Relaxed structures from a DFT study of these cases:
- an O vacancy near the interface of amorphous Al2O3 on amorphous InGa3Zn2O8
- an O vacancy with added N near the interface of amorphous Al2O3 on amorphous InGa3Zn2O8

They can include metastable forms and reference structures, such as a clean host or a free molecule. Learned potentials proposed many of the starting structures, and made any amorphous part.

A periodic cell (Al52Ga30In10NO157Zn20, charge +2, net moment 1 μB), relaxed in HSE06:
270
Lattice="11 0 0 0 11 0 0 0 25.3497" pbc="T T T"
Ga 8.464 3.827 0.036
N 0.343 8.244 0.025
O 7.508 9.191 0.243
In 2.541 3.795 0.33
Zn 7.198 0.127 0.533
Zn 3.487 0.575 0.667
O 6.076 6.913 0.836
Ga 5.639 5.028 0.899
O 5.756 3.114 1.112
O 3.807 5.291 1.143
Ga 3.318 7.074 1.076
In 0.091 6.014 1.36
O 10.968 1.033 1.457
Zn 1.296 9.144 1.537
Ga 8.67 8.637 1.551
O 3.029 9.959 1.603
O 2.921 2.213 1.657
O 8.71 3.491 1.804
O 1.739 7.194 2.055
O 6.203 0.401 2.182
O 8.802 10.385 2.203
Zn 10.484 2.837 2.268
O 9.799 7.391 2.314
Ga 6.054 2.144 2.601
O 0.628 4.393 2.569
O 4.21 7.828 2.565
O 6.116 5.309 2.775
Ga 5.907 7.199 2.751
Ga 10.28 0.161 2.965
O 7.393 8.221 3.055
Zn 7.922 4.428 3.31
Ga 3.779 9.766 3.275
O 0.283 9.601 3.397
Ga 2.852 1.946 3.453
In 7.142 10.242 3.643
O 4.647 2.53 3.834
O 7.288 2.583 3.897
Zn 4.705 4.606 3.879
Zn 2.541 7.127 3.937
O 2.758 0.236 3.986
O 10.172 1.731 4.037
Ga 10.463 7.92 3.955
Ga 1.29 4.738 4.253
O 5.277 9.908 4.35
O 3.08 5.345 4.521
O 0.626 6.648 4.557
O 1.887 2.888 4.667
O 8.38 5.525 4.753
O 2.979 8.759 4.829
Zn 1.532 10.132 4.924
Ga 8.405 1.657 5.04
Zn 7.651 7.294 4.992
O 8.643 10.816 4.961
O 5.629 7.333 5.056
O 9.37 8.153 5.393
Ga 5.477 2.501 5.554
O 5.828 4.294 5.574
Zn 10.893 2.654 5.831
Ga 4.611 8.808 5.821
O 6.686 1.216 6.027
O 0.648 4.468 6.017
Zn 4.912 5.977 6.263
O 8.974 2.743 6.433
Zn 10.891 6.2 6.512
In 7.784 4.76 6.597
O 0.584 10.121 6.566
In 2.511 3.71 6.683
In 9.221 9.742 6.745
O 4.109 2.35 6.798
O 4.516 10.392 6.904
O 7.176 9.251 7.205
Ga 6.275 10.829 7.184
O 1.058 2.236 7.519
O 9.34 5.757 7.509
O 3.762 5.084 7.625
O 6.361 6.11 7.609
O 1.369 6.979 7.568
Zn 1.688 0.405 7.69
O 4.262 8.026 7.667
Ga 0.892 8.669 7.796
O 9.131 0.284 8.191
O 6.936 3.753 8.328
In 8.129 2.097 8.425
O 10.161 8.771 8.428
Ga 4.61 1.893 8.506
Zn 3.027 6.696 8.625
Ga 3.941 9.758 8.621
O 6.223 1.002 8.668
Ga 5.415 4.824 8.756
In 6.27 7.832 8.777
O 2.069 9.639 8.771
O 3.318 0.703 8.949
Ga 0.433 2.664 9.258
Zn 9.437 5.164 9.255
O 9.68 3.229 9.477
O 4.591 3.301 9.674
O 5.475 9.581 9.678
O 1.685 3.93 9.784
O 4.924 6.258 9.875
Ga 9.578 7.929 9.933
O 0.299 0.928 9.968
O 7.896 7.259 9.96
Ga 9.67 10.998 9.954
Zn 2.03 0.137 10.375
O 10.382 6.364 10.425
Zn 6.307 0.165 10.555
O 8.236 1.057 10.592
O 2.412 6.971 10.71
Ga 3.161 3.334 10.813
O 9.817 9.477 11.025
In 1.021 5.438 11.235
O 3.006 9.845 11.34
O 2.514 1.802 11.594
Ga 4.311 6.468 11.641
In 9.162 2.632 11.69
Zn 7.733 6.332 11.712
O 10.99 3.632 11.945
O 5.369 1.025 12.035
O 3.47 4.724 12.007
Ga 2.231 8.376 11.995
O 8.18 4.485 12.112
O 5.983 6.996 12.327
Zn 3.733 0.173 12.559
O 10.326 1.179 12.873
Ga 1.127 1.569 12.857
Ga 9.835 9.061 12.878
O 8.451 7.842 12.97
O 0.638 8.334 13.01
O 3.484 7.513 13.057
O 0.747 5.657 13.325
Ga 6.197 1.896 13.388
O 2.02 0.094 13.548
Ga 6.683 8.266 13.51
O 8.037 2.174 13.622
O 5.973 3.704 13.653
Al 0.065 4.098 13.668
Zn 4.117 4.245 13.744
Al 7.814 4.127 13.816
O 6.545 10.057 13.786
O 1.279 2.902 14.084
Al 0.764 7.078 14.304
O 9.722 10.056 14.42
Ga 9.464 0.991 14.598
O 9.562 4.115 14.585
O 7.495 5.633 14.787
Al 3.763 7.542 14.867
O 5.528 1.394 15.093
O 4.223 5.749 15.056
O 5.791 7.644 15.106
O 3.407 9.342 15.14
Al 2.053 10.522 15.193
O 2.119 6.842 15.348
O 10.356 7.32 15.293
Al 6.491 10.877 15.313
O 3.308 3.486 15.497
Al 5.896 5.825 15.643
Al 8.802 6.522 15.69
O 8.091 0.419 15.9
O 10.557 1.977 15.91
Al 1.463 2.583 15.854
Al 2.6 5.174 15.925
Al 9.985 9.028 15.913
O 0.698 9.711 16.049
O 2.292 1.033 16.061
Al 4.822 2.744 16.128
O 8.317 8.237 16.095
O 0.885 4.336 16.173
Al 9.876 3.639 16.398
O 5.866 4.157 16.48
O 5.792 9.845 16.541
Al 6.641 8.245 16.728
Al 4.123 9.402 16.777
O 8.177 2.928 16.939
O 9.041 5.244 16.93
O 4.137 7.694 17.073
O 6.744 6.401 17.197
Al 7.391 4.467 17.349
Al 8.078 1.269 17.46
O 4.39 1.988 17.622
O 2.947 10.269 17.634
O 2.722 5.354 17.68
Al 1.198 9.683 17.779
Al 2.755 1.099 17.905
O 1.627 2.615 17.855
O 10.289 9.152 18.134
Al 1.223 4.424 18.2
Al 2.954 7.033 18.194
O 1.5 8.019 18.231
O 6.644 0.688 18.319
O 10.364 3.531 18.272
O 9.466 0.878 18.488
O 0.163 5.797 18.521
O 6.961 8.573 18.455
O 0.982 0.283 18.595
Al 0.017 1.885 18.584
Al 7.343 6.883 18.932
Al 10.856 7.482 18.938
Al 9.551 5.129 18.983
O 7.607 4.785 19.096
Al 5.215 1.609 19.155
O 9.08 6.915 19.165
Al 6.491 10.108 19.316
Al 9.576 10.311 19.339
O 3.482 1.02 19.645
O 4.846 9.373 19.627
O 3.467 6.916 19.879
O 6.03 6.46 20.077
O 5.989 2.914 20.16
O 1.84 4.486 20.201
O 8.06 10.156 20.2
O 0.558 1.985 20.314
Al 1.124 0.22 20.447
Al 6.218 4.704 20.47
O 2.276 9.818 20.517
O 5.735 0.441 20.56
O 0.467 7.385 20.616
Al 5.054 7.9 20.648
Al 3.939 10.568 20.621
O 10.602 10.325 20.739
O 9.835 4.839 20.803
Al 3.032 5.596 20.934
Al 1.364 3.158 21.305
Al 1.93 8.254 21.375
Al 6.605 1.692 21.475
O 4.472 4.703 21.478
Al 0.254 5.823 21.568
O 6.402 8.596 21.638
O 8.318 2.144 21.747
Al 8.839 3.865 21.885
O 3.754 8.236 21.911
Al 7.722 9.65 21.859
O 7.294 4.793 21.954
O 1.146 0.399 22.237
O 2.766 2.497 22.23
O 2.026 6.389 22.221
O 0.57 4.188 22.482
O 3.999 10.982 22.47
Al 4.246 3.371 22.624
Al 10.842 10.163 22.555
O 9.238 9.185 22.681
O 7.112 0.103 22.817
O 5.73 2.429 22.828
O 1.015 8.771 22.888
Al 2.572 0.872 23.022
O 10.598 6.494 23.153
Al 6.81 5.699 23.383
Al 8.698 1.562 23.453
Al 4.228 7.894 23.521
Al 5.433 10.743 23.499
O 9.308 3.442 23.597
Al 9.419 7.704 23.609
O 5.387 6.615 23.681
O 10.151 0.594 23.88
O 7.841 7.049 23.893
Al 1.308 7.162 23.902
Al 10.949 4.442 24.148
O 5.303 9.127 24.199
O 4.16 3.469 24.377
O 2.048 0.734 24.674
Al 5.785 2.521 24.717
O 6.805 4.507 24.733
O 2.941 7.628 24.686
Al 6.516 7.938 24.807
O 5.199 0.788 24.919
O 7.65 1.889 24.879
O 1.304 5.518 24.904
Al 0.4 1.256 25.095
O 0.616 3.014 25.055
O 10.017 8.412 25.192
O 9.767 5.178 25.342

A periodic cell (Al52Ga30In10NO157Zn20, charge +1), relaxed in HSE06:
270
Lattice="11 0 0 0 11 0 0 0 25.3497" pbc="T T T"
Ga 8.454 3.791 0.041
O 7.736 9.24 0.168
In 2.528 3.863 0.279
O 10.81 9.183 0.35
Zn 7.299 0.183 0.578
Zn 3.53 0.661 0.669
O 6.143 6.939 0.777
Ga 5.627 5.057 0.861
O 5.748 3.143 1.095
O 3.801 5.366 1.093
Ga 3.278 7.147 1.07
In 10.998 6.217 1.229
Ga 9.154 8.946 1.293
O 10.987 1.143 1.504
O 2.914 2.294 1.632
Zn 1.304 9.336 1.625
O 3.07 10.059 1.631
O 8.643 3.477 1.831
O 1.687 7.391 1.987
O 6.187 0.452 2.168
Zn 10.495 2.987 2.202
O 8.782 10.551 2.182
O 9.701 7.529 2.333
O 0.565 4.578 2.507
O 4.219 7.86 2.547
Ga 6.021 2.195 2.601
Ga 5.942 7.263 2.618
O 6.083 5.362 2.752
Ga 10.242 0.317 3.018
O 7.312 8.246 3.212
Zn 7.893 4.485 3.302
Ga 3.771 9.882 3.314
Ga 2.806 2.046 3.428
O 0.201 9.728 3.454
In 7.119 10.245 3.603
O 4.601 2.624 3.816
O 7.198 2.658 3.942
Zn 4.686 4.731 3.909
Zn 2.502 7.231 3.895
O 2.703 0.343 3.999
Ga 10.38 8.007 3.965
O 10.102 1.869 4.084
Ga 1.217 4.87 4.206
O 5.248 10.023 4.393
O 3.03 5.446 4.511
O 0.594 6.762 4.525
O 1.836 3.016 4.611
O 8.314 5.582 4.759
O 2.939 8.856 4.816
Zn 1.488 10.219 4.941
O 8.594 10.885 4.942
Zn 7.551 7.353 4.988
Ga 8.329 1.722 5.061
O 5.526 7.396 5.228
Ga 5.422 2.552 5.524
O 9.334 8.165 5.453
O 5.765 4.349 5.657
Zn 10.795 2.771 5.825
Ga 4.559 8.879 5.84
O 0.563 4.564 5.973
O 6.628 1.283 6.058
Zn 4.781 6.041 6.352
O 8.862 2.832 6.464
Zn 10.765 6.27 6.514
In 2.442 3.796 6.628
In 7.706 4.847 6.601
O 0.509 10.183 6.571
In 9.15 9.796 6.725
O 4.037 2.413 6.768
O 4.455 10.434 6.936
O 7.113 9.319 7.232
Ga 6.212 10.893 7.205
O 0.989 2.317 7.485
O 1.264 7.038 7.537
O 9.243 5.826 7.559
Zn 1.574 0.469 7.711
O 3.656 5.131 7.687
O 6.259 6.136 7.681
O 4.149 8.075 7.77
Ga 0.813 8.726 7.79
O 9.072 0.338 8.158
In 8.082 2.15 8.443
Ga 4.505 1.938 8.477
O 10.087 8.853 8.459
O 7.119 3.984 8.639
Ga 3.852 9.804 8.648
O 6.162 1.119 8.661
Zn 2.878 6.729 8.682
In 6.168 7.91 8.783
O 1.977 9.698 8.773
O 3.228 0.758 8.944
Ga 5.384 4.89 8.852
Ga 0.39 2.69 9.24
Zn 8.981 5.079 9.266
O 9.651 3.205 9.519
O 4.548 3.342 9.655
O 5.416 9.683 9.673
O 1.632 3.947 9.81
O 0.266 0.924 9.905
Ga 9.473 7.92 9.895
Ga 9.648 10.956 9.896
O 4.848 6.311 9.963
O 7.748 7.396 10.012
Zn 1.971 0.132 10.388
Zn 6.307 0.206 10.539
O 10.028 6.269 10.48
O 8.218 1.003 10.594
O 2.068 6.967 10.592
Ga 3.117 3.375 10.822
O 9.823 9.457 11.017
In 0.769 5.432 11.16
O 2.963 9.805 11.304
O 2.511 1.803 11.578
In 9.169 2.562 11.692
Zn 7.899 6.317 11.734
Ga 4.501 6.364 11.766
Ga 2.212 8.285 11.897
O 10.985 3.569 11.967
O 3.576 4.691 12.04
O 5.372 0.992 12.06
O 8.2 4.422 12.128
O 6.127 6.878 12.444
Zn 3.736 0.119 12.512
O 10.361 1.119 12.874
Ga 1.152 1.549 12.858
Ga 9.895 9.064 12.864
O 3.534 7.472 12.955
O 8.549 7.806 13.008
O 0.677 8.319 13.022
O 0.679 5.642 13.286
Ga 6.23 1.83 13.411
O 2.056 0.074 13.54
O 8.071 2.104 13.634
Ga 6.794 8.22 13.563
O 6.015 3.637 13.692
Al 0.086 4.06 13.679
Zn 4.148 4.14 13.765
Al 7.843 4.074 13.83
O 6.615 10.011 13.804
O 1.321 2.88 14.085
Al 0.766 7.044 14.291
O 9.758 10.015 14.435
Ga 9.5 0.936 14.603
O 9.587 4.046 14.602
O 7.538 5.584 14.806
Al 3.798 7.49 14.785
O 4.266 5.705 15.023
O 5.574 1.336 15.12
O 5.82 7.604 15.113
O 3.442 9.275 15.107
Al 2.093 10.474 15.173
O 2.163 6.784 15.275
O 10.398 7.27 15.341
Al 6.543 10.825 15.334
O 3.357 3.435 15.507
Al 5.929 5.786 15.643
Al 8.834 6.477 15.717
O 8.137 0.363 15.923
O 10.601 1.921 15.908
Al 1.509 2.535 15.854
Al 2.643 5.136 15.912
Al 10.019 8.986 15.935
O 0.743 9.664 16.034
O 2.34 0.982 16.05
Al 4.868 2.691 16.142
O 8.337 8.195 16.088
O 0.941 4.291 16.164
Al 9.899 3.568 16.403
O 5.891 4.119 16.488
O 5.824 9.793 16.545
Al 6.667 8.196 16.749
Al 4.159 9.332 16.747
O 9.072 5.179 16.939
O 8.199 2.867 16.951
O 4.192 7.64 17.093
O 6.784 6.356 17.197
Al 7.416 4.413 17.354
Al 8.115 1.209 17.483
O 4.436 1.932 17.632
O 2.994 10.209 17.608
O 2.77 5.317 17.666
O 1.675 2.557 17.845
Al 1.246 9.628 17.759
Al 2.802 1.035 17.901
O 10.318 9.1 18.105
O 10.409 3.462 18.249
Al 1.274 4.371 18.187
Al 3 6.991 18.201
O 1.534 7.962 18.196
O 6.687 0.619 18.34
O 9.511 0.816 18.496
O 0.201 5.737 18.482
O 7.014 8.526 18.469
O 1.03 0.216 18.583
Al 0.066 1.819 18.577
Al 9.59 5.069 18.948
Al 7.379 6.826 18.941
Al 10.897 7.418 18.913
O 7.63 4.739 19.092
O 9.122 6.856 19.14
Al 5.256 1.542 19.168
Al 9.618 10.246 19.346
Al 6.542 10.046 19.358
O 3.524 0.945 19.641
O 4.902 9.309 19.658
O 3.47 6.888 19.895
O 6.049 6.407 20.067
O 6.031 2.854 20.158
O 1.88 4.418 20.163
O 8.116 10.101 20.233
O 0.611 1.901 20.299
Al 1.172 0.136 20.445
Al 6.24 4.648 20.47
O 2.328 9.742 20.501
O 5.769 0.385 20.573
O 0.517 7.305 20.577
Al 3.982 10.501 20.641
O 9.884 4.743 20.736
Al 5.119 7.849 20.689
O 10.652 10.24 20.738
Al 3.063 5.535 20.918
Al 1.42 3.078 21.278
Al 2.001 8.157 21.345
O 4.502 4.637 21.437
Al 6.646 1.629 21.491
Al 0.306 5.72 21.505
O 6.494 8.524 21.645
O 8.351 2.102 21.724
Al 8.867 3.833 21.843
O 7.331 4.77 21.936
O 3.821 8.197 21.932
Al 7.8 9.59 21.907
O 1.196 0.32 22.236
O 2.821 2.421 22.201
O 2.065 6.328 22.187
O 0.632 4.097 22.436
O 4.038 10.926 22.493
Al 4.276 3.328 22.608
Al 10.903 10.082 22.571
O 7.14 0.061 22.814
O 5.767 2.402 22.822
O 1.073 8.689 22.835
O 9.314 9.127 22.759
Al 2.606 0.82 23.035
O 10.567 6.289 23.042
Al 8.777 1.595 23.443
Al 6.864 5.694 23.37
O 9.336 3.423 23.539
Al 5.48 10.726 23.527
O 5.415 6.564 23.636
Al 4.286 7.866 23.554
Al 9.566 7.6 23.657
O 10.193 0.613 23.886
O 7.918 7.026 23.89
Al 1.287 7.144 23.881
Al 10.952 4.437 24.085
O 5.398 9.099 24.225
O 4.172 3.466 24.353
O 2.072 0.719 24.686
Al 5.805 2.54 24.704
O 6.811 4.49 24.713
O 2.93 7.67 24.667
O 1.322 5.508 24.838
Al 6.679 7.979 24.811
O 5.232 0.802 24.916
O 7.696 1.906 24.869
O 0.638 3.012 25.015
Al 0.425 1.261 25.112
N 10.779 7.834 25.068
O 9.771 5.072 25.331

A periodic cell (Al52Ga30In10NO157Zn20, net moment 1 μB), relaxed in HSE06:
270
Lattice="11 0 0 0 11 0 0 0 25.3497" pbc="T T T"
Ga 8.399 4.026 0.217
O 0.293 9.868 0.245
O 7.776 9.36 0.26
In 2.53 3.879 0.404
Zn 7.428 0.271 0.657
Zn 3.577 0.669 0.668
O 5.569 7.172 0.672
Ga 5.529 5.211 0.954
Ga 3.486 7.323 0.977
Ga 9.508 9.022 0.96
O 3.678 5.443 1.138
O 8.997 5.581 1.103
O 5.772 3.172 1.191
O 1.571 7.715 1.199
In 0.052 6.21 1.314
O 8.977 2.934 1.585
Zn 10.925 2.865 1.644
O 0.307 0.969 1.708
O 2.956 2.286 1.677
O 3.278 10.113 1.745
Zn 1.43 9.671 1.878
O 6.263 0.349 2.213
O 8.974 10.498 2.15
O 0.743 4.457 2.364
O 9.885 7.78 2.408
Ga 6.051 2.099 2.616
O 5.995 5.507 2.779
Zn 8.342 6.415 2.79
O 3.959 7.812 2.757
Ga 10.284 0.356 3.126
O 7.252 7.991 3.093
Zn 8.695 3.658 3.304
Ga 5.629 7.279 3.343
Ga 2.838 2.012 3.464
Ga 3.86 9.867 3.451
In 7.289 9.999 3.474
O 0.392 9.839 3.602
O 7.29 2.433 3.939
O 4.66 2.546 3.86
Zn 4.785 4.576 3.914
O 0.962 6.715 3.88
Ga 10.738 8.084 4.011
O 2.895 0.352 4.146
Ga 1.274 4.804 4.094
O 10.003 1.822 4.268
O 8.693 5.231 4.321
Zn 2.817 7.126 4.279
O 5.425 9.731 4.393
O 1.77 2.941 4.592
O 3.111 5.202 4.674
O 2.958 8.903 5.013
O 8.627 10.656 4.961
Zn 1.618 10.343 5.124
Ga 8.308 1.499 5.214
O 5.146 7.199 5.16
Ga 5.481 2.445 5.567
O 5.911 4.248 5.628
O 10.072 8.019 5.686
O 0.529 4.685 5.831
Zn 10.709 2.889 5.867
Ga 4.608 8.832 5.967
O 6.641 1.142 6.111
In 7.809 4.962 6.226
Zn 4.805 5.848 6.43
O 8.762 2.833 6.502
In 2.443 3.849 6.534
Zn 10.759 6.314 6.626
O 4.052 2.434 6.746
In 9.124 9.572 6.726
O 0.597 10.292 6.707
O 4.54 10.422 6.988
O 7.106 9.169 7.245
Ga 6.306 10.806 7.379
O 0.964 2.465 7.461
O 9.191 5.698 7.485
O 1.334 7.053 7.505
O 3.626 5.076 7.747
O 6.313 5.999 7.664
Zn 1.506 0.593 7.786
O 4.229 8.03 7.781
Ga 0.862 8.747 7.79
O 8.88 0.254 8.105
Ga 4.451 1.912 8.456
In 8.055 2.203 8.499
O 10.125 8.846 8.494
O 6.133 1.155 8.697
Zn 2.881 6.688 8.72
Ga 3.871 9.767 8.666
In 6.184 7.814 8.784
O 3.163 0.722 8.888
O 2.05 9.511 8.92
Ga 5.457 4.821 8.958
O 7.131 3.977 9.063
Ga 0.379 2.733 9.232
Zn 8.786 5.12 9.261
O 9.66 3.211 9.55
O 5.487 9.691 9.629
O 0.271 0.868 9.717
O 4.495 3.288 9.66
Ga 9.606 10.941 9.815
O 1.61 3.947 9.864
Ga 9.507 7.905 9.939
O 4.867 6.287 9.972
O 7.789 7.3 9.976
Zn 1.947 0.037 10.373
O 10.078 6.233 10.38
Zn 6.303 0.237 10.569
O 8.226 1.014 10.577
O 2.126 6.897 10.659
Ga 3.089 3.338 10.84
O 9.789 9.472 11.007
In 0.737 5.393 11.214
O 2.997 9.786 11.35
O 2.455 1.739 11.521
In 9.166 2.599 11.695
Zn 7.836 6.31 11.755
Ga 4.433 6.36 11.772
Ga 2.206 8.274 11.918
O 5.335 1.011 12.076
O 10.985 3.55 12.077
O 8.19 4.448 12.144
O 3.573 4.653 12.05
O 6.074 6.912 12.417
Zn 3.697 0.136 12.545
O 10.307 1.059 12.824
Ga 1.087 1.525 12.805
Ga 9.86 9.096 12.861
O 3.502 7.46 12.998
O 8.502 7.839 12.976
O 0.634 8.321 13.002
O 0.676 5.645 13.312
Ga 6.205 1.848 13.422
O 1.989 0.049 13.521
O 8.047 2.099 13.622
Ga 6.743 8.236 13.551
O 6.007 3.655 13.699
Al 0.156 4.06 13.845
Zn 4.134 4.13 13.784
Al 7.836 4.085 13.836
O 6.573 10.028 13.798
O 1.378 2.791 14.044
Al 0.727 7.063 14.291
O 9.724 10.02 14.446
Ga 9.46 0.94 14.582
O 9.542 4.026 14.598
O 7.512 5.602 14.8
Al 3.764 7.5 14.839
O 4.221 5.703 15.028
O 5.535 1.353 15.129
O 5.792 7.608 15.106
O 3.413 9.304 15.104
Al 2.049 10.473 15.158
O 2.115 6.814 15.289
O 10.353 7.284 15.335
Al 6.497 10.835 15.332
O 3.327 3.432 15.518
Al 5.895 5.787 15.632
Al 8.793 6.494 15.732
Al 1.511 2.516 15.819
O 8.088 0.377 15.914
O 10.572 1.912 15.876
O 0.854 4.297 15.877
Al 2.558 5.131 15.861
Al 9.986 8.996 15.949
O 2.333 0.961 16.05
O 0.716 9.655 16.037
O 8.303 8.214 16.099
Al 4.832 2.699 16.172
Al 9.866 3.571 16.378
O 5.863 4.125 16.49
O 5.781 9.795 16.534
Al 6.635 8.207 16.745
Al 4.115 9.354 16.751
O 9.053 5.189 16.934
O 8.169 2.88 16.957
O 4.1 7.64 17.011
O 6.747 6.369 17.18
Al 7.386 4.428 17.361
Al 8.051 1.22 17.474
O 2.65 5.301 17.606
O 2.953 10.204 17.637
O 4.396 1.95 17.666
O 1.636 2.578 17.766
Al 1.207 9.631 17.768
Al 2.771 1.035 17.91
Al 2.929 6.973 18.14
O 10.275 9.129 18.096
O 10.421 3.487 18.19
O 1.48 7.967 18.236
O 6.625 0.623 18.327
Al 1.273 4.344 18.337
O 9.462 0.837 18.468
Al 0.023 1.82 18.522
O 6.925 8.527 18.473
O 0.987 0.226 18.572
O 0.212 5.745 18.592
Al 9.558 5.07 18.948
Al 7.339 6.828 18.936
Al 10.836 7.449 18.953
O 7.602 4.786 19.083
O 9.084 6.872 19.083
Al 5.229 1.555 19.21
Al 9.56 10.272 19.326
Al 6.462 10.059 19.38
O 4.793 9.365 19.608
O 3.485 0.943 19.663
O 3.552 6.794 19.761
O 6.059 2.906 20.133
O 1.965 4.258 20.067
O 6.047 6.436 20.091
O 0.569 1.915 20.238
O 8.06 10.113 20.191
Al 1.08 0.168 20.464
Al 6.23 4.694 20.521
O 5.801 0.46 20.616
Al 4.989 7.841 20.595
O 2.185 9.753 20.577
O 9.877 4.698 20.67
O 0.267 7.508 20.673
Al 3.863 10.472 20.658
Al 3.03 5.499 20.814
O 10.537 10.339 20.755
Al 1.387 3.048 21.244
O 4.449 4.586 21.376
Al 6.665 1.81 21.482
Al 0.128 5.836 21.525
Al 1.809 8.162 21.516
O 6.334 8.629 21.536
O 3.678 8.214 21.849
Al 7.689 9.605 21.846
O 1.886 6.263 21.913
O 8.338 2.351 21.981
O 7.262 4.87 22.029
Al 8.957 4.227 22.142
O 1.09 0.417 22.259
O 2.762 2.458 22.254
O 0.504 4.005 22.4
O 3.991 10.942 22.463
Al 10.717 10.183 22.573
Al 4.218 3.383 22.654
O 9.835 6.044 22.736
O 9.171 9.083 22.664
O 7.183 0.11 22.825
O 5.703 2.441 22.842
Al 2.56 0.828 23.028
O 0.915 8.842 23.024
Al 6.629 5.765 23.426
O 5.057 6.379 23.381
Al 4.28 7.903 23.444
Al 8.523 1.361 23.465
Al 9.274 7.501 23.475
Al 5.451 10.808 23.491
O 10.026 0.472 23.858
O 9.325 3.79 23.94
O 7.609 7.135 23.979
Al 0.092 3.977 24.075
O 5.441 9.14 24.093
O 4.117 3.474 24.416
O 2.974 7.998 24.618
O 2.151 0.557 24.682
Al 5.774 2.57 24.764
O 6.707 4.611 24.839
Al 1.174 8.372 24.77
O 5.179 0.836 24.902
O 7.572 1.886 24.861
O 0.967 5.15 25.039
N 10.29 7.769 24.998
Al 6.612 8.189 25.031
O 0.563 2.589 25.058
Al 0.431 0.735 25.198
